Relaxed surfaces of LaYS4 (P21)

Miller indices refer to the conventional cell with roughly a = 8.0 Å, b = 4.0 Å, c = 8.0 Å, beta = 90.1°. A slab's termination, or an adsorbate's site, needn't be the most stable one. Unless it was free, the lattice is the bulk crystal's, which may come from another functional.

A (100) slab (4 La, 16 S and 4 Y atoms), relaxed in r2SCAN+rVV10:
24
Lattice="3.985 0 0 0 7.9673 0 0 0 29.6058" pbc="T T F"
S 3.079 1.079 7.746
S 2.881 4.865 7.738
La 1.171 7.043 8.519
Y 0.772 3.072 8.628
S 2.599 2.912 10.726
S 1.348 1.172 10.754
S 0.615 5.083 10.818
S 3.348 6.808 10.756
La 3.154 0.983 12.974
Y 2.888 4.951 13.019
S 0.987 3.085 13.746
S 1.067 6.899 13.706
S 3.059 1.094 15.9
S 2.98 4.907 15.86
Y 0.895 3.042 16.587
La 1.162 7.009 16.632
S 1.355 1.184 18.85
S 2.608 2.909 18.787
S 0.607 5.081 18.88
S 3.34 6.821 18.852
Y 2.764 4.921 20.978
La 3.163 0.949 21.086
S 0.888 3.128 21.867
S 1.087 6.913 21.86

A (100) slab (4 La, 16 S and 4 Y atoms), relaxed in r2SCAN+rVV10:
24
Lattice="3.985 0 0 0 7.9673 0 0 0 31.817" pbc="T T F"
S 1.396 1.661 7.883
S 2.442 3.43 8.084
La 3.178 1.155 9.901
Y 2.976 4.867 10.301
S 1.042 6.831 10.425
S 0.998 3.097 11.002
S 3.034 1.05 12.927
S 2.946 4.942 13.029
La 1.108 7.029 13.632
Y 0.823 3.02 13.735
S 1.355 1.156 15.9
S 2.614 2.887 15.855
S 3.348 6.844 15.917
S 0.621 5.114 15.962
Y 2.815 4.981 18.082
La 3.101 0.972 18.185
S 0.953 3.059 18.788
S 1.042 6.951 18.89
S 2.991 4.904 20.815
S 3.034 1.17 21.392
Y 0.983 3.134 21.516
La 1.185 6.846 21.916
S 0.45 4.571 23.733
S 3.389 6.34 23.934

A (102) slab (6 La, 24 S and 6 Y atoms), relaxed in r2SCAN+rVV10:
36
Lattice="3.985 0 0 0 17.9387 0 0 0 25.6878" pbc="T T F"
S 1.093 0.395 7.91
S 0.989 9.191 8.047
S 1.635 4.392 8.16
S 0.181 13 8.185
La 3.106 1.944 9.145
Y 2.986 10.581 9.223
La 1.117 15.868 9.265
Y 0.882 6.886 9.466
S 3.189 13.807 9.848
S 2.737 4.931 9.881
S 3.054 17.401 10.723
S 2.946 8.286 10.756
S 1.061 11.137 11.297
S 0.97 2.273 11.478
S 0.592 5.676 12.102
S 1.336 14.846 12.066
La 3.123 12.695 12.729
Y 0.887 17.703 12.782
Y 2.879 3.625 12.905
La 1.131 8.633 12.958
S 3.329 6.483 13.621
S 2.585 15.652 13.586
S 2.963 1.117 14.21
S 3.053 10.191 14.39
S 0.953 13.042 14.932
S 1.062 3.927 14.965
S 1.196 7.522 15.84
S 0.745 16.397 15.807
Y 2.875 14.442 16.222
La 3.11 5.461 16.423
La 1.113 1.446 16.543
Y 0.994 10.748 16.465
S 2.174 8.328 17.503
S 3.628 16.937 17.528
S 2.982 12.137 17.641
S 3.085 2.995 17.778

A (11-2) slab (8 La, 32 S and 8 Y atoms), relaxed in r2SCAN+rVV10 with the first 24 atoms held:
48
Lattice="8.9737 0 0 3.5319 10.7016 0 0 0 24.9304" pbc="T T F"
Y 10.891 9.65 10.478
La 9.277 4.443 10.613
S 9.403 7.325 10.691
S 7.705 1.882 10.836
S 4.651 10.1 10.832
S 3.855 7.301 10.886
S 3.253 5.229 11.197
S 2.337 2.3 11.446
S 6.622 5.329 11.452
S 8.392 10.502 11.502
Y 6.83 8.078 11.604
La 5.129 2.874 11.794
Y 9.129 1.332 13.136
La 11.046 6.827 13.271
S 11.173 9.709 13.349
S 2.889 1.783 13.491
S 9.474 4.266 13.494
S 5.624 9.685 13.544
S 5.022 7.613 13.855
S 4.106 4.684 14.104
S 8.392 7.713 14.111
S 6.629 2.184 14.16
Y 8.6 10.462 14.263
La 6.899 5.258 14.452
S 2.871 7.46 7.728
S 7.65 4.986 8.027
La 7.553 2.023 8.1
S 2.309 5.474 8.107
Y 9.094 7.343 8.105
S 9.496 10.183 8.095
S 1.352 2.665 8.504
S 6.618 8.157 8.841
S 3.98 10.275 8.828
S 4.957 2.94 8.893
Y 5.147 5.735 8.999
La 3.334 0.493 9.103
Y 1.822 3.713 15.743
S 0.504 1.325 15.908
La 4.03 9.104 16.042
S 4.623 4.255 16.081
S 2.221 6.587 16.107
S 4.027 1.349 16.36
Y 7.003 2.011 16.67
S 6.927 10.006 16.721
S 8.374 4.427 16.899
S 6.015 7.171 16.945
S 10.335 10.046 16.862
La 8.729 7.653 16.961

A (11-2) slab (8 La, 32 S and 8 Y atoms), relaxed in r2SCAN+rVV10 with the first 24 atoms held:
48
Lattice="8.9737 0 0 3.5319 10.7016 0 0 0 24.9304" pbc="T T F"
Y 10.891 9.65 10.478
La 9.277 4.443 10.613
S 9.403 7.325 10.691
S 7.705 1.882 10.836
S 4.651 10.1 10.832
S 3.855 7.301 10.886
S 3.253 5.229 11.197
S 2.337 2.3 11.446
S 6.622 5.329 11.452
S 8.392 10.502 11.502
Y 6.83 8.078 11.604
La 5.129 2.874 11.794
Y 9.129 1.332 13.136
La 11.046 6.827 13.271
S 11.173 9.709 13.349
S 2.889 1.783 13.491
S 9.474 4.266 13.494
S 5.624 9.685 13.544
S 5.022 7.613 13.855
S 4.106 4.684 14.104
S 8.392 7.713 14.111
S 6.629 2.184 14.16
Y 8.6 10.462 14.263
La 6.899 5.258 14.452
S 2.945 7.426 7.944
S 7.663 4.983 8.015
La 7.586 2.006 8.106
S 2.26 5.458 8.062
Y 9.099 7.35 8.113
S 9.501 10.165 8.084
S 1.356 2.671 8.553
S 6.625 8.15 8.844
S 3.969 10.251 8.828
S 4.972 2.934 8.887
Y 5.2 5.711 9.006
La 3.318 0.503 9.112
Y 1.834 3.707 15.739
S 0.498 1.332 15.908
La 4.021 9.12 16.046
S 4.624 4.247 16.075
S 2.218 6.597 16.099
S 4.036 1.352 16.389
Y 6.987 2.018 16.672
S 6.934 10.015 16.684
S 8.377 4.431 16.893
S 6.002 7.188 16.912
S 10.332 10.048 16.871
La 8.721 7.656 16.958

A (100) slab (6 La, 24 S and 6 Y atoms), relaxed in r2SCAN+rVV10 with the first 12 atoms held:
36
Lattice="3.985 0 0 0 7.9673 0 0 0 37.6461" pbc="T T F"
S 3.038 1.091 15.9
S 2.967 4.909 15.86
Y 0.892 3.037 16.576
La 1.135 7.004 16.625
S 1.312 1.19 18.804
S 2.611 2.94 18.775
S 3.304 6.811 18.842
S 0.619 5.06 18.871
La 3.128 0.997 21.022
Y 2.884 4.964 21.07
S 1.046 6.91 21.746
S 0.974 3.092 21.786
S 3.069 1.079 7.743
S 2.87 4.862 7.739
La 1.161 7.04 8.52
Y 0.761 3.07 8.628
S 2.587 2.908 10.727
S 1.335 1.168 10.753
S 0.603 5.081 10.817
S 3.336 6.806 10.755
La 3.139 0.98 12.975
Y 2.874 4.949 13.018
S 0.972 3.083 13.741
S 1.051 6.896 13.701
S 3.044 1.105 23.945
S 2.964 4.918 23.905
Y 0.881 3.052 24.628
La 1.147 7.02 24.671
S 2.596 2.92 26.829
S 1.343 1.194 26.891
S 0.595 5.093 26.919
S 3.328 6.833 26.893
Y 2.754 4.931 29.018
La 3.153 0.961 29.127
S 0.878 3.139 29.907
S 1.076 6.922 29.903
